Relaxed surfaces of Ti3InO (Cmcm)

Miller indices refer to the conventional cell with roughly a = 3.1 Å, b = 11.1 Å, c = 8.7 Å. A slab's termination, or an adsorbate's site, needn't be the most stable one. Unless it was free, the lattice is the bulk crystal's, which may come from another functional.

A (130) slab (10 In, 10 O and 30 Ti atoms), relaxed in r2SCAN+rVV10:
50
Lattice="7.1677 0 0 0 8.7589 0 0 0 25.2483" pbc="T T F"
In 2.175 6.569 7.184
O 5.288 0.046 7.805
O 5.288 4.334 7.805
Ti 0.082 4.637 7.847
Ti 0.082 8.502 7.847
Ti 5.018 6.569 7.957
In 1.299 2.19 8.086
Ti 3.332 0.217 8.286
Ti 5.472 2.19 8.261
Ti 3.332 4.163 8.286
In 0.224 6.569 9.787
Ti 5.299 4.58 9.959
Ti 5.299 8.558 9.959
Ti 3.112 6.569 10.086
O 3.274 0.038 10.289
O 3.274 4.342 10.289
Ti 3.537 2.19 10.405
Ti 1.263 0.274 10.52
Ti 1.263 4.106 10.52
In 6.399 2.19 10.879
In 5.408 6.569 12.063
Ti 3.329 4.572 12.3
Ti 3.329 8.566 12.3
Ti 1.167 6.569 12.476
O 1.343 0 12.624
O 1.343 4.379 12.624
Ti 1.519 2.19 12.773
Ti 6.525 0.193 12.949
Ti 6.525 4.187 12.949
In 4.447 2.19 13.186
In 3.455 6.569 14.37
Ti 1.423 4.653 14.729
Ti 1.423 8.485 14.729
Ti 6.318 6.569 14.843
O 6.58 4.417 14.96
O 6.58 8.721 14.96
Ti 6.742 2.19 15.162
Ti 4.556 0.201 15.29
Ti 4.556 4.179 15.29
In 2.462 2.19 15.461
Ti 6.522 4.596 16.962
Ti 4.382 6.569 16.987
Ti 6.522 8.542 16.962
In 1.387 6.569 17.162
Ti 4.836 2.19 17.291
Ti 2.604 0.257 17.401
Ti 2.604 4.122 17.401
O 4.566 4.425 17.443
O 4.566 8.713 17.443
In 0.511 2.19 18.064

A (021) slab (12 In, 12 O and 36 Ti atoms), relaxed in r2SCAN+rVV10:
60
Lattice="3.0458 0 0 0 20.7095 0 0 0 28.7151" pbc="T T F"
O 0 16.698 7.587
In 0 10.04 8.3
In 1.523 20.373 8.289
Ti 1.523 4.655 8.429
Ti 0 14.94 8.435
Ti 1.523 17.495 8.439
Ti 0 7.06 8.602
Ti 1.523 12.466 8.722
Ti 0 2.056 8.783
O 1.523 2.927 9.789
O 0 13.297 9.786
Ti 1.523 9.053 10.647
Ti 0 19.432 10.661
Ti 0 3.835 10.8
Ti 1.523 14.215 10.799
In 0 16.671 10.843
In 1.523 6.264 10.875
Ti 1.523 1.226 11.098
Ti 0 11.58 11.059
O 0 9.571 11.931
O 1.523 19.928 11.95
Ti 0 7.605 12.941
Ti 1.523 17.967 12.962
In 0 2.525 13.24
Ti 1.523 10.109 13.182
In 1.523 12.89 13.214
Ti 0 20.458 13.214
Ti 0 15.371 13.32
Ti 1.523 4.992 13.353
O 0 5.891 14.358
O 1.523 16.246 14.358
Ti 1.523 6.79 15.362
Ti 0 17.121 15.395
Ti 1.523 1.674 15.533
In 0 9.258 15.475
Ti 0 12.034 15.501
In 1.523 19.603 15.501
Ti 0 4.178 15.774
Ti 1.523 14.525 15.753
O 0 2.212 16.784
O 1.523 12.564 16.766
Ti 1.523 10.557 17.618
Ti 0 0.203 17.656
In 1.523 5.519 17.84
Ti 0 7.948 17.915
In 0 15.821 17.872
Ti 1.523 18.277 17.916
Ti 1.523 2.73 18.068
Ti 0 13.06 18.054
O 1.523 8.856 18.926
O 0 19.195 18.929
Ti 0 9.727 19.932
Ti 1.523 20.027 19.993
Ti 0 4.723 20.113
Ti 1.523 7.128 20.287
Ti 1.523 14.997 20.276
Ti 0 17.553 20.28
In 0 1.743 20.415
In 1.523 12.119 20.426
O 0 15.795 21.128

A (112) slab (10 In, 10 O and 30 Ti atoms), relaxed in r2SCAN+rVV10 with the first 18 atoms held:
50
Lattice="5.729 0 0 1.6193 10.5454 0 0 0 26.2867" pbc="T T F"
In 1.862 3.411 11.013
O 4.11 0.367 11.62
O 4.919 5.64 11.62
In 2.248 7.869 12.228
Ti 4.026 10.128 12.431
Ti 3.217 5.188 12.654
Ti 3.867 2.223 12.784
Ti 5.162 7.421 12.895
Ti 5.812 4.457 13.025
Ti 6.622 10.062 13.248
In 1.052 1.776 13.451
O 4.11 4.005 14.059
O 4.919 9.277 14.059
In 1.438 6.234 14.667
Ti 3.217 8.493 14.87
Ti 2.407 3.553 15.093
Ti 3.057 0.588 15.223
Ti 4.352 5.786 15.334
In 2.161 0.432 7.123
Ti 3.931 2.674 7.643
Ti 4.812 8.39 7.831
Ti 5.117 0.076 8.148
Ti 5.487 5.518 8.085
In 2.659 5.127 8.178
Ti 1.713 7.765 8.224
Ti 0.958 2.699 8.424
O 4.93 1.984 9.198
O 5.726 7.291 9.231
In 3.099 9.536 9.795
Ti 3.188 1.216 9.993
Ti 4.65 3.902 10.234
Ti 3.976 6.782 10.19
Ti 5.982 9.062 10.434
Ti 6.657 6.063 10.571
Ti 5.801 1.154 10.822
Ti 5.017 2.84 15.454
Ti 5.792 8.433 15.679
In 0.21 0.116 15.923
O 3.316 2.384 16.478
O 4.07 7.668 16.505
In 6.371 4.511 17.297
Ti 2.386 6.85 17.373
Ti 1.627 1.884 17.529
Ti 3.895 9.593 17.633
Ti 3.576 4.205 17.697
Ti 4.192 1.257 17.897
Ti 5.059 6.865 18.029
In 6.831 9.073 18.486
O 3.511 5.871 18.641
O 2.567 0.676 18.674

A (023) slab (20 In, 20 O and 60 Ti atoms), relaxed in r2SCAN+rVV10:
100
Lattice="6.0917 0 0 1.5229 18.7413 0 0 0 27.6058" pbc="T T F"
O 1.523 16.783 7.702
In 3.063 13.383 7.893
In 6.074 13.383 7.893
Ti 1.511 3.707 8.216
Ti 4.581 3.708 8.217
Ti 3.044 17.688 8.312
Ti 6.092 17.688 8.312
Ti 1.524 8.469 8.682
Ti 4.568 8.468 8.681
O 3.047 9.846 8.728
O 6.091 9.844 8.729
In 6.092 6.102 8.844
In 3.046 6.093 8.85
Ti 6.092 1.526 9.108
Ti 3.046 1.553 9.087
Ti 1.523 11.184 9.117
Ti 4.569 11.181 9.125
Ti 1.523 15.402 9.229
Ti 4.569 15.434 9.336
O 1.513 2.62 9.966
O 4.579 2.62 9.966
Ti 3.046 3.839 10.632
Ti 6.092 3.86 10.632
In 1.523 18.016 10.717
In 4.569 18.017 10.694
Ti 3.046 9.075 10.782
Ti 6.092 9.078 10.782
Ti 3.045 13.33 10.799
Ti 6.093 13.33 10.801
O 1.523 14.62 11.289
O 4.569 14.609 11.33
Ti 1.519 6.591 11.397
Ti 4.573 6.591 11.395
Ti 1.529 1.513 11.748
Ti 4.562 1.513 11.748
Ti 3.042 15.868 11.829
Ti 6.096 15.868 11.829
In 1.524 11.203 11.96
In 4.568 11.201 11.965
O 3.046 7.643 12.326
O 6.091 7.648 12.329
In 1.524 4.291 13.01
In 4.568 4.291 13.01
Ti 1.524 8.711 13.254
Ti 4.567 8.709 13.257
Ti 1.523 13.845 13.388
Ti 4.569 13.852 13.393
Ti 1.523 18.204 13.453
Ti 4.569 18.206 13.456
O 1.523 0.789 13.803
O 4.569 0.789 13.803
Ti 3.046 2.115 14.153
Ti 6.092 2.114 14.15
Ti 3.046 6.474 14.217
Ti 6.091 6.468 14.213
Ti 6.093 11.61 14.349
Ti 3.045 11.608 14.352
In 3.045 16.028 14.595
In 6.093 16.028 14.596
O 1.523 12.676 15.28
O 4.569 12.671 15.277
In 3.045 9.117 15.646
In 6.092 9.119 15.641
Ti 1.527 4.451 15.777
Ti 4.565 4.451 15.777
Ti 1.516 0.065 15.858
Ti 4.575 0.065 15.858
Ti 3.05 13.728 16.209
Ti 6.088 13.729 16.21
O 3.046 5.7 16.317
O 6.092 5.71 16.276
Ti 1.524 6.989 16.806
Ti 4.567 6.989 16.805
Ti 1.523 11.245 16.824
Ti 4.568 11.241 16.824
In 3.046 2.304 16.889
In 6.092 2.303 16.912
Ti 1.523 16.48 16.974
Ti 4.569 16.459 16.973
O 3.055 17.699 17.64
O 6.082 17.699 17.64
Ti 6.092 4.885 18.27
Ti 3.046 4.917 18.377
Ti 6.092 0.025 18.518
Ti 3.045 0.052 18.498
Ti 3.046 9.136 18.488
Ti 6.092 9.138 18.48
In 1.523 14.226 18.756
In 4.568 14.217 18.762
O 1.522 10.473 18.878
O 4.57 10.475 18.877
Ti 3.045 11.85 18.923
Ti 6.093 11.852 18.924
Ti 1.524 2.631 19.294
Ti 4.568 2.631 19.294
Ti 3.058 16.612 19.39
Ti 6.079 16.611 19.389
In 1.505 6.936 19.713
In 4.586 6.937 19.712
O 3.046 3.537 19.903

A (131) slab (10 In, 10 O and 30 Ti atoms), relaxed in r2SCAN+rVV10 with the first 20 atoms held:
50
Lattice="7.1677 0 0 1.9415 9.0679 0 0 0 25.6693" pbc="T T F"
Ti 7.234 7.741 10.806
O 5.226 7.853 11.162
Ti 3.218 7.965 11.518
Ti 3.479 0.859 11.884
Ti 5.293 3.29 12.043
In 6.376 0.75 12.289
O 3.285 3.015 12.295
In 7.362 5.281 12.302
Ti 1.277 2.74 12.548
Ti 3.091 5.172 12.707
Ti 5.293 7.134 13.072
O 3.285 7.246 13.429
Ti 8.444 7.357 13.785
Ti 1.537 0.251 14.151
Ti 3.351 2.683 14.31
In 4.434 0.143 14.556
O 1.343 2.408 14.562
In 5.42 4.673 14.569
Ti 6.503 2.133 14.815
Ti 1.149 4.565 14.974
In 3.204 1.939 7.526
Ti 7.449 2.272 7.614
O 7.155 4.338 7.632
In 4.065 6.575 7.563
Ti 2.02 4.488 7.728
Ti 5.179 4.01 8.111
Ti 6.89 6.334 8.324
Ti 1.998 8.349 8.623
O 7.187 8.38 8.808
Ti 5.194 8.609 9.253
Ti 5.464 1.392 9.433
Ti 7.223 3.906 9.783
In 1.191 1.342 10.042
O 5.206 3.58 10.059
In 2.168 5.907 10.05
Ti 3.191 3.313 10.221
Ti 5.048 5.79 10.413
Ti 3.402 6.498 15.401
O 8.528 6.648 15.662
Ti 6.461 6.833 16.098
Ti 8.742 8.744 16.317
Ti 1.303 2.112 16.534
Ti 4.584 1.458 16.914
O 6.534 1.744 16.964
Ti 6.349 3.888 17.018
In 4.329 8.668 17.034
In 3.351 3.916 17.181
Ti 1.297 5.866 17.467
O 6.54 5.672 17.924
Ti 4.671 6.134 17.985

A (132) slab (10 In, 10 O and 30 Ti atoms), relaxed in r2SCAN+rVV10:
50
Lattice="7.1677 0 0 -3.2847 9.9373 0 0 0 24.7599" pbc="T T F"
In 3.204 1.689 7.494
Ti 0.329 2.012 7.709
Ti 3.873 8.861 7.993
O 0.034 4.004 8.165
Ti 2.064 4.177 8.286
O 2.004 8.962 8.34
Ti 5.21 3.549 8.513
In 4.206 6.135 8.478
Ti 0.037 8.886 8.673
Ti -0.217 5.819 9.203
Ti 5.503 0.8 9.338
In 1.244 0.536 9.829
Ti 2.082 7.611 9.859
Ti 0.065 3.111 10.169
O 0.039 7.7 10.3
Ti 3.191 2.45 10.446
O 5.209 2.761 10.352
Ti -1.995 7.743 10.648
In 2.151 4.987 10.886
Ti 5.009 4.806 11.149
Ti 0.231 9.569 11.468
In 3.112 9.375 11.809
Ti 0.046 6.576 11.989
Ti 5.28 1.951 12.193
O 3.285 1.643 12.38
O -1.941 6.612 12.38
Ti 1.29 1.335 12.567
Ti 3.239 6.647 12.77
In 0.173 3.848 12.951
Ti 3.053 3.655 13.291
Ti -1.724 8.418 13.611
In 1.134 8.236 13.874
Ti 5.279 5.48 14.112
Ti 3.379 0.837 14.314
O 1.361 0.525 14.408
O 3.246 5.523 14.46
Ti 6.505 0.175 14.591
In 5.325 2.75 14.931
Ti 1.203 5.613 14.901
Ti 1.067 2.486 15.422
Ti 3.502 7.404 15.557
Ti 3.247 4.338 16.087
Ti -1.925 9.674 16.247
In -0.921 7.088 16.282
O 1.28 4.261 16.42
Ti 1.221 9.046 16.474
O 3.251 9.22 16.595
Ti -0.588 4.362 16.767
Ti 6.241 1.274 17.051
In 3.365 1.597 17.266

A (151) slab (12 In, 12 O and 36 Ti atoms), relaxed in r2SCAN+rVV10 with the first 23 atoms held:
60
Lattice="9.2734 0 0 -2.501 9.068 0 0 0 24.9812" pbc="T T F"
Ti 0.067 4.981 10.616
Ti 1.446 7.613 10.623
O 2.136 5.704 10.854
Ti 2.825 3.796 11.086
Ti 4.204 6.428 11.093
Ti 5.961 8.858 11.579
In 0.568 2.317 11.722
In 5.204 2.305 11.738
O 6.272 6.845 11.73
Ti 6.583 4.832 11.882
Ti 2.947 0.827 12.375
Ti -0.933 7.262 12.368
O 1.135 7.986 12.606
Ti 1.825 6.078 12.838
Ti 3.204 8.71 12.845
Ti 7.462 2.072 13.331
O 7.773 0.059 13.483
In -0.433 4.599 13.475
In 4.204 4.587 13.49
Ti 5.583 7.114 13.634
Ti 0.568 0.476 14.12
Ti 1.947 3.108 14.127
O 2.636 1.2 14.359
O 4.684 0.985 7.471
Ti 6.335 1.885 7.85
Ti 2.441 8.224 7.859
In 0.075 6.686 8.026
In 4.867 6.656 8.007
O 8.445 2.297 8.124
Ti 7.98 4.258 8.23
Ti 8.479 0.309 8.565
Ti 2.429 5.319 8.912
Ti 1.031 2.781 9.019
O 3.065 3.414 8.953
Ti 3.877 1.599 9.213
Ti 5.156 4.078 9.322
In 1.665 0.019 9.766
Ti 7.022 6.6 9.846
O 7.239 4.575 10.03
In 6.207 0.023 10.102
Ti 7.588 2.56 10.132
Ti 4.721 1.954 14.615
Ti 0.881 8.403 14.635
Ti 6.47 4.364 15.085
In -1.403 6.898 15.116
O 6.833 2.349 15.194
Ti 7.031 0.315 15.367
In 3.101 6.9 15.501
Ti -0.361 2.841 15.923
Ti 0.89 5.281 15.914
Ti 3.751 4.116 16.192
Ti 2.358 1.552 16.317
O 1.741 3.476 16.257
Ti 5.567 6.588 16.639
Ti 6.114 2.691 17
O 5.599 4.624 17.084
In -0.054 0.194 17.191
In 4.746 0.274 17.242
Ti 7.798 5.118 17.304
Ti -0.064 7.71 17.32

A (112) slab (20 In, 20 O and 60 Ti atoms), relaxed in r2SCAN+rVV10:
100
Lattice="10.669 0 0 -1.7391 11.3252 0 0 0 26.8942" pbc="T T F"
O 0.031 0.081 7.638
O 4.586 5.87 7.634
In 1.668 3.092 7.775
In 0.879 8.597 7.752
Ti 3.379 7.258 8.24
Ti 4.117 1.65 8.27
Ti 9.861 1.617 8.368
Ti 9.046 7.291 8.425
Ti 6.234 6.209 8.547
Ti 1.712 0.069 8.644
Ti 7.156 0.534 8.712
Ti 8.778 4.648 8.813
Ti 0.873 5.746 8.762
Ti 7.947 10.258 8.766
In 6.389 3.221 8.857
Ti 3.769 4.606 8.889
In 5.46 8.966 8.906
Ti 2.806 10.271 9.022
O 3.561 0.525 9.802
O 8.976 0.553 9.841
O 2.745 6.193 9.794
O 8.049 6.247 9.806
In 0.083 3.496 10.388
In -0.753 9.174 10.362
Ti 2.543 2.109 10.612
Ti 1.712 7.793 10.614
Ti 8.198 2.197 10.821
Ti 7.324 7.853 10.819
Ti 5.43 1.077 10.855
Ti 4.545 6.76 10.938
Ti -0.792 6.244 11.033
Ti 0.068 0.576 11.082
Ti 7.022 5.133 11.162
Ti 6.17 10.802 11.201
Ti 2.036 5.208 11.406
Ti 1.153 10.875 11.441
In 4.564 3.77 11.539
In 3.7 9.444 11.593
O 1.865 1.113 12.25
O 7.192 1.108 12.232
O 1.001 6.768 12.228
O 6.333 6.756 12.225
In 8.977 4.094 12.845
In 8.124 9.741 12.838
Ti -0.038 8.332 13.03
Ti 0.815 2.673 13.057
Ti 6.483 2.731 13.269
Ti 5.629 8.373 13.278
Ti 3.658 1.641 13.4
Ti 2.796 7.285 13.386
Ti 8.977 1.138 13.508
Ti 8.115 6.782 13.494
Ti 6.144 0.05 13.617
Ti 5.29 5.692 13.625
Ti 0.289 5.75 13.837
Ti 1.142 0.091 13.864
In 2.796 4.33 14.049
In 1.91 10.007 14.056
O -0.761 7.31 14.645
O 0.103 1.655 14.666
O 5.44 1.668 14.669
O 4.581 7.315 14.662
In 6.334 10.304 15.301
In 7.209 4.653 15.355
Ti 9.737 3.216 15.488
Ti 8.88 8.873 15.453
Ti 4.751 3.29 15.732
Ti 3.864 8.946 15.694
Ti 1.036 7.847 15.813
Ti 1.896 2.179 15.861
Ti 7.228 1.663 15.957
Ti 6.343 7.346 16.039
Ti 4.449 0.57 16.075
Ti 3.575 6.226 16.073
Ti 10.061 0.63 16.281
Ti 9.23 6.314 16.282
In 1.021 4.927 16.506
In 0.118 10.574 16.532
O 3.724 2.176 17.089
O 9.028 2.23 17.1
O 2.797 7.87 17.053
O 8.212 7.898 17.092
Ti 7.228 9.477 17.872
Ti 8.004 3.817 18.005
In 5.384 5.202 18.037
In 4.574 10.782 17.988
Ti 0.231 2.677 18.132
Ti 2.995 3.775 18.081
Ti 2.087 9.491 18.129
Ti 4.617 7.889 18.182
Ti 5.539 2.214 18.347
Ti -0.608 8.355 18.25
Ti 2.727 1.132 18.469
Ti 1.912 6.806 18.526
Ti 7.656 6.773 18.624
Ti 8.394 1.165 18.654
In -0.564 5.331 19.119
In -1.514 11.152 19.142
O 7.187 2.553 19.26
O 1.073 8.342 19.257

A (113) slab (20 In, 20 O and 60 Ti atoms), relaxed in r2SCAN+rVV10:
100
Lattice="5.729 0 0 -0.8709 24.8446 0 0 0 25.0517" pbc="T T F"
O -0.849 24.837 7.643
Ti 2.294 6.2 7.978
In 4.313 8.267 8.015
Ti 1.377 8.931 8.008
Ti 4.686 18.615 7.967
In 0.971 20.684 8.039
Ti 3.768 21.334 8.015
In -0.22 14.476 8.132
In 3.094 2.127 8.173
Ti 3.228 24.175 8.284
Ti 0.771 11.769 8.37
Ti 0.091 23.401 8.486
O 0.763 5.228 8.585
Ti 3.412 10.927 8.606
O 3.155 17.639 8.569
Ti 0.293 1.419 8.947
Ti 1.505 16.669 9.044
Ti 4.84 4.247 9.052
Ti 2.694 13.824 9.061
O 1.665 10.37 9.512
O 4.106 22.815 9.496
Ti 1.776 3.976 9.796
Ti 0.492 6.862 9.849
Ti 4.193 16.391 9.769
Ti 2.899 19.273 9.847
Ti -0.116 9.684 10.303
Ti 2.344 22.116 10.311
In 2.31 0.024 10.425
O 0.036 3.077 10.402
O 2.429 15.521 10.404
In 3.496 6.212 10.471
In 4.742 12.447 10.48
In 0.176 18.645 10.455
Ti 2.59 8.876 10.552
Ti -0.734 21.32 10.55
Ti 1.907 11.858 11.009
Ti 4.33 24.276 11.032
Ti 4.054 2.179 11.076
Ti 0.718 14.599 11.078
O 0.84 8.279 11.492
O 3.261 20.693 11.481
Ti 0.88 1.925 11.875
Ti 3.289 14.366 11.864
Ti 5.482 4.657 11.962
Ti 2.166 17.087 11.964
Ti 4.859 7.623 12.42
Ti 1.549 20.05 12.415
O 4.919 1.006 12.526
In 2.652 4.102 12.534
In 3.894 10.323 12.53
O 1.619 13.428 12.526
In 5.074 16.534 12.522
In 0.587 22.754 12.518
Ti 1.69 6.807 12.637
Ti 4.109 19.233 12.632
Ti 1.073 9.769 13.088
Ti 3.486 22.199 13.089
Ti 3.23 0.086 13.177
Ti -0.05 12.49 13.188
O -0.023 6.163 13.571
O 2.399 18.577 13.56
Ti 4.638 2.58 14.02
Ti 2.521 12.258 13.974
Ti 1.332 14.998 14.043
Ti -0.815 24.677 13.976
Ti 3.972 5.536 14.502
Ti 0.648 17.98 14.499
In 1.8 1.987 14.627
In 3.063 8.212 14.597
O 0.81 11.336 14.648
In 4.226 14.409 14.572
In -0.257 20.644 14.58
O 3.202 23.779 14.649
Ti 0.895 4.741 14.741
Ti 3.354 17.173 14.749
Ti 0.339 7.583 15.205
Ti 2.747 19.995 15.203
Ti 4.774 10.465 15.282
Ti 1.463 22.88 15.255
O 1.573 16.486 15.54
O 4.862 4.042 15.555
Ti 1.733 10.187 16.008
Ti 0.545 13.033 15.991
Ti 4.128 22.609 16
Ti 3.817 0.592 16.105
Ti -0.173 15.929 16.446
O 0.084 9.217 16.482
O 2.476 21.628 16.467
Ti 3.148 3.455 16.565
Ti 2.467 15.088 16.682
Ti 0.011 2.681 16.768
In 3.459 12.38 16.92
In 0.144 24.73 16.879
Ti 5.199 5.523 17.037
In 2.268 6.173 17.012
Ti 1.861 17.926 17.044
In 4.655 18.59 17.036
Ti 4.282 8.242 17.085
Ti 0.945 20.656 17.074
O 4.087 2.02 17.409

A (150) slab (12 In, 12 O and 36 Ti atoms), relaxed in r2SCAN+rVV10:
60
Lattice="8.7589 0 0 0 9.4066 0 0 0 24.5517" pbc="T T F"
In 2.19 4.34 7.186
O 0.058 0.407 7.684
O 4.321 0.407 7.684
Ti 0.189 2.406 7.741
Ti 4.19 2.406 7.741
Ti 6.569 0.604 7.888
In 6.569 5.572 8.019
Ti 2.19 0.376 8.151
Ti 4.713 7.921 8.226
Ti 8.426 7.921 8.226
In 2.19 6.949 8.813
Ti 6.569 3.013 9.375
Ti 0.265 4.932 9.385
Ti 4.115 4.932 9.385
O 4.388 2.92 9.653
O 8.751 2.92 9.653
Ti 4.563 0.895 9.798
Ti 8.575 0.895 9.798
Ti 2.19 2.737 9.788
In 6.569 8.276 10.201
In 2.19 0.027 10.941
Ti 6.569 5.571 11.121
Ti 0.242 7.402 11.14
Ti 4.137 7.402 11.14
O 0.011 5.401 11.37
O 4.368 5.401 11.37
Ti 2.19 5.232 11.533
Ti 4.593 3.394 11.583
Ti 8.546 3.394 11.583
In 6.569 1.315 11.869
In 2.19 2.518 12.683
Ti 0.213 0.439 12.968
Ti 4.166 0.439 12.968
Ti 6.569 8.008 13.018
O 4.39 7.839 13.182
O 8.748 7.839 13.182
Ti 4.622 5.838 13.412
Ti 8.517 5.838 13.412
Ti 2.19 7.669 13.431
In 6.569 3.806 13.61
In 2.19 4.964 14.351
Ti 6.569 1.096 14.763
Ti 0.184 2.938 14.754
Ti 4.196 2.938 14.754
O 0.008 0.913 14.899
O 4.371 0.913 14.899
Ti 2.19 0.82 15.177
Ti 4.644 8.307 15.167
Ti 8.494 8.307 15.167
In 6.569 6.29 15.739
Ti 0.333 5.319 16.326
Ti 4.046 5.319 16.326
Ti 6.569 3.458 16.401
In 2.19 7.667 16.533
Ti 2.19 3.229 16.663
Ti 4.569 1.427 16.811
Ti 8.57 1.427 16.811
O 4.438 3.426 16.868
O 8.701 3.426 16.868
In 6.569 8.899 17.366
